Relaxed structures: P6/mmm TiB2(10-12) on Pmn21 Cu2MgSiS4(010)

5 cells of TiB2(10-12) on 2 of Cu2MgSiS4(010), with [10-1-1] along [001]; the film is strained by +0.0% and −0.8% in the plane and +0.2% along its normal. The learned potential PET-MAD placed the film on the substrate, for up to three pairs of terminations. DFT then relaxed up to 6 Å on each side of the interface, with the rest of the substrate held and the rest of the film rigid, and the same atoms of each slab alone.

The interface (80 B, 24 Cu, 12 Mg, 48 S, 12 Si and 40 Ti atoms), relaxed in r2SCAN+rVV10:
216
Lattice="6.1539 0 0 0 15.0136 0 0 0 43.2" pbc="T T F"
S 0.742 1.722 7.172
S 0.742 5.784 7.175
S 0.742 9.229 7.172
S 0.742 13.29 7.175
Cu 2.822 1.859 7.891
Cu 2.821 5.642 7.896
Cu 2.822 9.366 7.891
Cu 2.821 13.149 7.896
S 4.043 7.505 8.081
S 4.043 15.012 8.081
Si 0.052 0 8.209
Si 0.052 7.506 8.209
Mg 0.133 3.753 8.405
Mg 0.133 11.259 8.405
S 3.796 3.752 8.557
S 3.796 11.258 8.557
S 0.677 0.004 10.285
S 0.677 7.51 10.285
Mg 3.14 0.002 10.384
Mg 3.14 7.508 10.384
Si 3.122 3.755 10.596
Si 3.122 11.262 10.596
S 0.988 3.755 10.698
S 0.988 11.262 10.698
Cu 0.01 1.832 11.463
Cu 0.008 5.68 11.461
Cu 0.01 9.339 11.463
Cu 0.008 13.187 11.461
S 3.891 2.024 11.59
S 3.89 5.487 11.589
S 3.891 9.531 11.59
S 3.89 12.994 11.589
S 0.801 1.72 13.634
S 0.801 5.787 13.634
S 0.801 9.226 13.634
S 0.801 13.294 13.634
Cu 3.069 1.895 13.736
Cu 3.069 5.612 13.736
Cu 3.069 9.402 13.736
Cu 3.069 13.119 13.736
S 4.064 0 14.551
S 4.064 7.507 14.551
Si 0.047 0 14.658
Si 0.047 7.507 14.658
Mg 0.06 3.753 14.802
Mg 0.06 11.26 14.802
S 3.762 3.753 14.897
S 3.762 11.26 14.897
S 0.685 0 16.697
S 0.685 7.507 16.697
Mg 3.137 0 16.792
Mg 3.137 7.507 16.792
Si 3.124 3.753 16.936
Si 3.124 11.26 16.936
S 0.987 3.753 17.043
S 0.987 11.26 17.043
Cu 6.146 1.858 17.858
Cu 6.146 5.648 17.858
Cu 6.146 9.365 17.858
Cu 6.146 13.155 17.858
S 3.878 2.034 17.96
S 3.878 5.473 17.96
S 3.878 9.54 17.96
S 3.878 12.98 17.96
S 0.788 1.672 19.971
S 0.788 5.83 19.971
S 0.845 9.32 20.038
S 0.844 13.195 20.04
Cu 3.044 1.825 20.091
Cu 3.043 5.676 20.09
Cu 3.127 9.743 20.205
Cu 3.126 12.77 20.21
S 4.052 7.619 20.698
S 4.051 14.895 20.701
Mg 6.097 3.751 20.965
Si 0.014 7.58 20.954
Si 0.014 14.936 20.956
S 3.655 3.752 21.17
Mg 0.313 11.256 21.55
S 4.037 11.251 21.657
Mg 2.956 0.275 22.777
Mg 2.953 7.239 22.773
S 0.54 0.129 22.985
S 0.538 7.379 22.985
Si 2.821 3.76 23.135
S 0.695 3.758 23.284
S 1.45 11.258 23.813
Si 3.646 11.213 24.023
S 3.495 2.146 24.367
S 3.494 5.376 24.367
S 3.489 8.542 24.684
S 3.479 14.01 24.702
Cu 5.832 2.226 24.767
Cu 5.832 5.292 24.766
Cu 5.784 8.302 24.819
Cu 5.779 14.23 24.82
Ti 1.982 0.701 25.883
Ti 1.961 3.76 25.867
Ti 1.979 6.821 25.881
Ti 1.854 9.829 25.878
Ti 1.86 12.698 25.871
B 5.877 0.756 26.359
B 5.857 3.76 26.39
B 5.876 6.763 26.358
B 5.842 9.781 26.392
B 5.844 12.752 26.39
B 0.452 2.255 26.727
B 0.452 5.264 26.727
B 0.433 8.275 26.756
B 0.361 11.266 26.764
B 0.437 14.257 26.754
Ti 4.313 2.259 27.197
Ti 4.312 5.26 27.196
Ti 4.283 8.28 27.163
Ti 4.269 11.266 27.179
Ti 4.285 14.253 27.165
B 1.976 2.255 27.612
B 1.976 5.265 27.612
B 1.949 8.27 27.648
B 1.919 11.266 27.649
B 1.95 14.263 27.648
B 2.72 0.75 28.054
B 2.728 3.76 28.051
B 2.719 6.769 28.054
B 2.695 9.768 28.062
B 2.695 12.764 28.061
Ti 0.379 0.759 28.554
Ti 0.391 3.76 28.554
Ti 0.378 6.76 28.553
Ti 0.362 9.762 28.583
Ti 0.363 12.771 28.582
B 4.2 0.755 29.002
B 4.202 3.76 29.003
B 4.2 6.764 29.002
B 4.184 9.766 29.001
B 4.184 12.766 29.001
B 4.947 2.258 29.462
B 4.947 5.261 29.462
B 4.937 8.265 29.464
B 4.93 11.266 29.462
B 4.937 14.268 29.464
Ti 2.618 2.261 29.91
Ti 2.617 5.258 29.91
Ti 2.607 8.263 29.916
Ti 2.605 11.266 29.92
Ti 2.607 14.269 29.916
B 0.276 2.258 30.384
B 0.276 5.261 30.384
B 0.27 8.262 30.391
B 0.263 11.266 30.392
B 0.27 14.271 30.391
B 1.021 0.757 30.832
B 1.024 3.759 30.83
B 1.021 6.761 30.832
B 1.018 9.763 30.835
B 1.018 12.769 30.835
Ti 4.843 0.757 31.3
Ti 4.843 3.76 31.3
Ti 4.843 6.762 31.3
Ti 4.843 9.765 31.3
Ti 4.843 12.768 31.3
B 2.504 0.757 31.75
B 2.504 3.759 31.75
B 2.504 6.762 31.75
B 2.504 9.765 31.75
B 2.504 12.768 31.75
B 3.251 2.258 32.206
B 3.251 5.261 32.206
B 3.251 8.264 32.206
B 3.251 11.266 32.206
B 3.251 14.269 32.206
Ti 0.918 2.258 32.672
Ti 0.918 5.261 32.672
Ti 0.918 8.263 32.672
Ti 0.918 11.266 32.672
Ti 0.918 14.269 32.672
B 4.743 2.258 33.124
B 4.743 5.261 33.124
B 4.743 8.263 33.124
B 4.743 11.266 33.124
B 4.743 14.269 33.124
B 5.501 0.757 33.577
B 5.501 3.76 33.577
B 5.501 6.762 33.577
B 5.501 9.765 33.577
B 5.501 12.768 33.577
Ti 3.118 0.755 34.008
Ti 3.118 3.758 34.008
Ti 3.118 6.761 34.008
Ti 3.118 9.763 34.008
Ti 3.118 12.766 34.008
B 0.835 0.757 34.561
B 0.835 3.76 34.561
B 0.835 6.762 34.561
B 0.835 9.765 34.561
B 0.835 12.768 34.561
B 1.584 2.257 34.999
B 1.584 5.26 34.999
B 1.584 8.263 34.999
B 1.584 11.265 34.999
B 1.584 14.268 34.999
Ti 5.345 2.257 35.409
Ti 5.345 5.26 35.409
Ti 5.345 8.263 35.409
Ti 5.345 11.265 35.409
Ti 5.345 14.268 35.409
B 3.135 2.258 35.82
B 3.135 5.261 35.82
B 3.135 8.264 35.82
B 3.135 11.266 35.82
B 3.135 14.269 35.82
B 3.907 0.756 36.112
B 3.907 3.759 36.112
B 3.907 6.762 36.112
B 3.907 9.764 36.112
B 3.907 12.767 36.112

The strained slab of P6/mmm TiB2(10-12) alone (80 B and 40 Ti atoms), relaxed in r2SCAN+rVV10:
120
Lattice="6.1539 0 0 0 15.0136 0 0 0 24" pbc="T T F"
Ti 1.998 0.755 6.906
Ti 1.998 3.758 6.906
Ti 1.998 6.761 6.906
Ti 1.998 9.763 6.906
Ti 1.998 12.766 6.906
B 5.867 0.755 7.328
B 5.867 3.758 7.328
B 5.867 6.761 7.328
B 5.867 9.763 7.328
B 5.867 12.766 7.328
B 0.423 2.256 7.604
B 0.423 5.259 7.604
B 0.423 8.262 7.604
B 0.423 11.265 7.604
B 0.423 14.267 7.604
Ti 4.306 2.256 8.18
Ti 4.306 5.259 8.18
Ti 4.306 8.262 8.18
Ti 4.306 11.265 8.18
Ti 4.306 14.267 8.18
B 1.954 2.256 8.605
B 1.954 5.259 8.605
B 1.954 8.262 8.605
B 1.954 11.265 8.605
B 1.954 14.267 8.605
B 2.712 0.755 9.057
B 2.712 3.758 9.057
B 2.712 6.761 9.057
B 2.712 9.763 9.057
B 2.712 12.766 9.057
Ti 0.38 0.755 9.562
Ti 0.38 3.758 9.562
Ti 0.38 6.761 9.562
Ti 0.38 9.763 9.562
Ti 0.38 12.766 9.562
B 4.198 0.755 9.997
B 4.198 3.758 9.997
B 4.198 6.761 9.997
B 4.198 9.763 9.997
B 4.198 12.766 9.997
B 4.944 2.256 10.451
B 4.944 5.259 10.451
B 4.944 8.262 10.451
B 4.944 11.264 10.451
B 4.944 14.267 10.451
Ti 2.606 2.256 10.903
Ti 2.606 5.259 10.903
Ti 2.606 8.262 10.903
Ti 2.606 11.264 10.903
Ti 2.606 14.267 10.903
B 0.268 2.256 11.382
B 0.268 5.259 11.382
B 0.268 8.262 11.382
B 0.268 11.264 11.382
B 0.268 14.267 11.382
B 1.016 0.755 11.824
B 1.016 3.758 11.824
B 1.016 6.76 11.824
B 1.016 9.763 11.824
B 1.016 12.766 11.824
Ti 4.837 0.755 12.292
Ti 4.837 3.758 12.292
Ti 4.837 6.761 12.292
Ti 4.837 9.763 12.292
Ti 4.837 12.766 12.292
B 2.499 0.755 12.742
B 2.499 3.758 12.742
B 2.499 6.76 12.742
B 2.499 9.763 12.742
B 2.499 12.766 12.742
B 3.246 2.257 13.198
B 3.246 5.259 13.198
B 3.246 8.262 13.198
B 3.246 11.265 13.198
B 3.246 14.267 13.198
Ti 0.913 2.256 13.665
Ti 0.913 5.259 13.665
Ti 0.913 8.261 13.665
Ti 0.913 11.264 13.665
Ti 0.913 14.267 13.665
B 4.738 2.256 14.116
B 4.738 5.259 14.116
B 4.738 8.262 14.116
B 4.738 11.264 14.116
B 4.738 14.267 14.116
B 5.496 0.755 14.569
B 5.496 3.758 14.569
B 5.496 6.761 14.569
B 5.496 9.763 14.569
B 5.496 12.766 14.569
Ti 3.113 0.753 15
Ti 3.113 3.756 15
Ti 3.113 6.759 15
Ti 3.113 9.762 15
Ti 3.113 12.764 15
B 0.83 0.755 15.554
B 0.83 3.758 15.554
B 0.83 6.761 15.554
B 0.83 9.763 15.554
B 0.83 12.766 15.554
B 1.579 2.256 15.992
B 1.579 5.258 15.992
B 1.579 8.261 15.992
B 1.579 11.264 15.992
B 1.579 14.267 15.992
Ti 5.34 2.255 16.402
Ti 5.34 5.258 16.402
Ti 5.34 8.261 16.402
Ti 5.34 11.264 16.402
Ti 5.34 14.266 16.402
B 3.13 2.257 16.812
B 3.13 5.259 16.812
B 3.13 8.262 16.812
B 3.13 11.265 16.812
B 3.13 14.267 16.812
B 3.902 0.754 17.105
B 3.902 3.757 17.105
B 3.902 6.76 17.105
B 3.902 9.763 17.105
B 3.902 12.765 17.105

The interface (80 B, 24 Cu, 12 Mg, 48 S, 12 Si and 40 Ti atoms), relaxed in r2SCAN+rVV10:
216
Lattice="6.1539 0 0 0 15.0136 0 0 0 43.2" pbc="T T F"
S 0.742 1.722 7.035
S 0.742 5.784 7.038
S 0.742 9.229 7.035
S 0.742 13.29 7.038
Cu 2.822 1.859 7.754
Cu 2.821 5.642 7.758
Cu 2.822 9.366 7.754
Cu 2.821 13.149 7.758
S 4.043 7.505 7.944
S 4.043 15.012 7.944
Si 0.052 0 8.072
Si 0.052 7.506 8.072
Mg 0.133 3.753 8.268
Mg 0.133 11.259 8.268
S 3.796 3.752 8.42
S 3.796 11.258 8.42
S 0.677 0.004 10.148
S 0.677 7.51 10.148
Mg 3.14 0.002 10.247
Mg 3.14 7.508 10.247
Si 3.122 3.755 10.458
Si 3.122 11.262 10.458
S 0.988 3.755 10.561
S 0.988 11.262 10.561
Cu 0.01 1.832 11.326
Cu 0.008 5.68 11.324
Cu 0.01 9.339 11.326
Cu 0.008 13.187 11.324
S 3.891 2.024 11.453
S 3.89 5.487 11.451
S 3.891 9.531 11.453
S 3.89 12.994 11.451
S 0.801 1.72 13.497
S 0.801 5.787 13.497
S 0.801 9.226 13.497
S 0.801 13.294 13.497
Cu 3.069 1.895 13.599
Cu 3.069 5.612 13.599
Cu 3.069 9.402 13.599
Cu 3.069 13.119 13.599
S 4.064 0 14.414
S 4.064 7.507 14.414
Si 0.047 0 14.52
Si 0.047 7.507 14.52
Mg 0.06 3.753 14.664
Mg 0.06 11.26 14.664
S 3.762 3.753 14.759
S 3.762 11.26 14.759
S 0.685 0 16.56
S 0.685 7.507 16.56
Mg 3.137 0 16.655
Mg 3.137 7.507 16.655
Si 3.124 3.753 16.799
Si 3.124 11.26 16.799
S 0.987 3.753 16.906
S 0.987 11.26 16.906
Cu 6.146 1.858 17.72
Cu 6.146 5.648 17.72
Cu 6.146 9.365 17.72
Cu 6.146 13.155 17.72
S 3.878 2.034 17.823
S 3.878 5.473 17.823
S 3.878 9.54 17.823
S 3.878 12.98 17.823
S 0.85 5.812 19.832
S 0.851 9.198 19.832
S 0.823 1.681 19.875
S 0.823 13.325 19.875
Cu 3.09 1.881 19.994
Cu 3.11 5.618 19.984
Cu 3.11 9.391 19.983
Cu 3.09 13.129 19.994
S 4.09 7.505 20.817
Mg 0.1 3.766 20.904
Si 0.07 7.506 20.87
Mg 0.1 11.242 20.907
S 4.058 15.012 20.868
Si 0.049 15.01 20.954
S 3.824 3.757 21.11
S 3.825 11.252 21.108
S 0.77 7.495 22.893
S 0.635 15.009 23.018
S 1.072 3.793 23.107
Mg 3.218 7.506 23.12
S 1.077 11.205 23.11
Mg 3.114 15.008 23.132
Si 3.22 3.814 23.163
Si 3.226 11.192 23.162
S 4.062 5.501 24.206
S 4.067 9.509 24.204
S 3.919 2.116 24.264
Cu 0.479 5.652 24.314
Cu 0.545 9.326 24.32
S 3.925 12.89 24.26
Cu 0.101 1.997 24.359
Cu 0.112 13.011 24.352
B 1.288 7.528 25.926
B 1.255 1.495 26.009
B 1.264 4.505 25.967
B 1.268 10.543 25.968
B 1.255 13.556 26.004
B 0.498 0.019 26.308
B 0.524 2.989 26.298
B 0.542 6.024 26.329
B 0.544 9.026 26.339
B 0.526 12.059 26.297
Ti 2.829 5.979 26.547
Ti 2.832 9.068 26.545
Ti 2.808 2.967 26.644
Ti 2.809 12.083 26.64
Ti 2.76 0.019 26.759
B 5.127 0.018 27.142
B 5.149 3.01 27.171
B 5.161 6.02 27.172
B 5.161 9.028 27.176
B 5.149 12.039 27.171
B 4.396 7.524 27.532
B 4.396 1.515 27.592
B 4.398 4.512 27.567
B 4.398 10.537 27.567
B 4.396 13.534 27.59
Ti 0.53 1.517 28.128
Ti 0.531 4.515 28.084
Ti 0.546 7.524 28.069
Ti 0.531 10.534 28.083
Ti 0.53 13.532 28.126
B 2.906 1.522 28.526
B 2.905 4.521 28.485
B 2.905 7.524 28.461
B 2.905 10.528 28.484
B 2.906 13.527 28.524
B 2.159 6.023 28.949
B 2.16 9.026 28.95
B 2.148 0.018 28.986
B 2.152 3.023 28.966
B 2.152 12.026 28.966
Ti 4.476 0.018 29.446
Ti 4.478 3.022 29.445
Ti 4.478 6.023 29.428
Ti 4.478 9.026 29.428
Ti 4.478 12.027 29.444
B 0.663 0.017 29.92
B 0.666 3.024 29.907
B 0.67 6.026 29.893
B 0.67 9.024 29.893
B 0.666 12.025 29.907
B 6.071 4.526 30.349
B 6.07 7.525 30.343
B 6.071 10.523 30.349
B 6.071 1.522 30.362
B 6.071 13.527 30.361
Ti 2.25 1.522 30.82
Ti 2.251 4.526 30.807
Ti 2.252 7.524 30.802
Ti 2.25 10.523 30.807
Ti 2.25 13.527 30.82
B 4.586 1.519 31.278
B 4.586 4.521 31.278
B 4.586 7.524 31.278
B 4.586 10.527 31.278
B 4.586 13.53 31.278
B 3.841 0.018 31.724
B 3.841 3.02 31.724
B 3.841 6.023 31.724
B 3.841 9.026 31.724
B 3.841 12.028 31.724
Ti 0.015 0.018 32.193
Ti 0.015 3.021 32.193
Ti 0.015 6.023 32.193
Ti 0.015 9.026 32.193
Ti 0.015 12.029 32.193
B 2.356 0.018 32.65
B 2.356 3.02 32.65
B 2.356 6.023 32.65
B 2.356 9.026 32.65
B 2.356 12.028 32.65
B 1.603 1.519 33.089
B 1.603 4.522 33.089
B 1.603 7.525 33.089
B 1.603 10.527 33.089
B 1.603 13.53 33.089
Ti 3.945 1.519 33.533
Ti 3.945 4.521 33.533
Ti 3.945 7.524 33.533
Ti 3.945 10.527 33.533
Ti 3.945 13.529 33.533
B 0.119 1.519 34.036
B 0.119 4.521 34.036
B 0.119 7.524 34.036
B 0.119 10.527 34.036
B 0.119 13.529 34.036
B 5.516 0.018 34.492
B 5.516 3.021 34.492
B 5.516 6.023 34.492
B 5.516 9.026 34.492
B 5.516 12.029 34.492
Ti 1.738 0.017 34.919
Ti 1.738 3.019 34.919
Ti 1.738 6.022 34.919
Ti 1.738 9.025 34.919
Ti 1.738 12.027 34.919
B 4.004 0.018 35.527
B 4.004 3.021 35.527
B 4.004 6.024 35.527
B 4.004 9.026 35.527
B 4.004 12.029 35.527
B 3.267 1.519 35.78
B 3.267 4.521 35.78
B 3.267 7.524 35.78
B 3.267 10.527 35.78
B 3.267 13.53 35.78
Ti 5.621 1.52 36.216
Ti 5.621 4.523 36.216
Ti 5.621 7.526 36.216
Ti 5.621 10.528 36.216
Ti 5.621 13.531 36.216

The strained slab of P6/mmm TiB2(10-12) alone (80 B and 40 Ti atoms), relaxed in r2SCAN+rVV10:
120
Lattice="6.1539 0 0 0 15.0136 0 0 0 24" pbc="T T F"
B 1.334 1.518 6.901
B 1.334 4.52 6.901
B 1.334 7.523 6.901
B 1.334 10.526 6.901
B 1.334 13.529 6.901
B 0.578 0.016 7.21
B 0.578 3.019 7.21
B 0.578 6.022 7.21
B 0.578 9.024 7.21
B 0.578 12.027 7.21
Ti 2.8 0.016 7.575
Ti 2.799 3.019 7.576
Ti 2.799 6.022 7.576
Ti 2.799 9.024 7.576
Ti 2.799 12.027 7.576
B 5.168 0.016 8.008
B 5.168 3.019 8.007
B 5.168 6.021 8.008
B 5.168 9.025 8.008
B 5.168 12.027 8.007
B 4.416 1.518 8.432
B 4.415 4.52 8.432
B 4.416 7.523 8.432
B 4.415 10.526 8.432
B 4.416 13.528 8.432
Ti 0.552 1.518 8.987
Ti 0.552 4.52 8.987
Ti 0.552 7.523 8.987
Ti 0.552 10.526 8.987
Ti 0.552 13.528 8.987
B 2.931 1.517 9.398
B 2.931 4.52 9.398
B 2.931 7.523 9.398
B 2.931 10.526 9.398
B 2.931 13.529 9.398
B 2.176 0.016 9.865
B 2.176 3.019 9.865
B 2.176 6.022 9.865
B 2.176 9.024 9.865
B 2.176 12.027 9.865
Ti 4.504 0.016 10.319
Ti 4.504 3.019 10.319
Ti 4.504 6.022 10.319
Ti 4.504 9.024 10.319
Ti 4.504 12.027 10.319
B 0.685 0.016 10.792
B 0.685 3.019 10.792
B 0.685 6.022 10.792
B 0.685 9.024 10.792
B 0.685 12.027 10.792
B 6.091 1.518 11.243
B 6.091 4.52 11.243
B 6.091 7.523 11.243
B 6.091 10.526 11.243
B 6.091 13.528 11.243
Ti 2.274 1.518 11.703
Ti 2.274 4.52 11.703
Ti 2.274 7.523 11.703
Ti 2.274 10.526 11.703
Ti 2.274 13.528 11.703
B 4.608 1.517 12.168
B 4.608 4.52 12.168
B 4.608 7.523 12.168
B 4.608 10.525 12.168
B 4.608 13.528 12.168
B 3.864 0.016 12.614
B 3.864 3.019 12.614
B 3.864 6.022 12.614
B 3.864 9.024 12.614
B 3.864 12.027 12.614
Ti 0.038 0.016 13.082
Ti 0.038 3.019 13.082
Ti 0.038 6.022 13.082
Ti 0.038 9.025 13.082
Ti 0.038 12.027 13.082
B 2.379 0.016 13.54
B 2.379 3.019 13.54
B 2.379 6.022 13.54
B 2.379 9.024 13.54
B 2.379 12.027 13.54
B 1.625 1.518 13.978
B 1.625 4.521 13.978
B 1.625 7.523 13.978
B 1.625 10.526 13.978
B 1.625 13.529 13.978
Ti 3.967 1.517 14.422
Ti 3.967 4.52 14.422
Ti 3.967 7.523 14.422
Ti 3.967 10.525 14.422
Ti 3.967 13.528 14.422
B 0.142 1.517 14.925
B 0.142 4.52 14.925
B 0.142 7.523 14.925
B 0.142 10.525 14.925
B 0.142 13.528 14.925
B 5.539 0.016 15.382
B 5.539 3.019 15.382
B 5.539 6.022 15.382
B 5.539 9.025 15.382
B 5.539 12.027 15.382
Ti 1.761 0.015 15.809
Ti 1.761 3.018 15.809
Ti 1.761 6.021 15.809
Ti 1.761 9.023 15.809
Ti 1.761 12.026 15.809
B 4.027 0.017 16.416
B 4.027 3.019 16.416
B 4.027 6.022 16.416
B 4.027 9.025 16.416
B 4.027 12.028 16.416
B 3.289 1.517 16.669
B 3.289 4.52 16.669
B 3.289 7.523 16.669
B 3.289 10.525 16.669
B 3.289 13.528 16.669
Ti 5.643 1.519 17.105
Ti 5.643 4.521 17.105
Ti 5.643 7.524 17.105
Ti 5.643 10.527 17.105
Ti 5.643 13.53 17.105
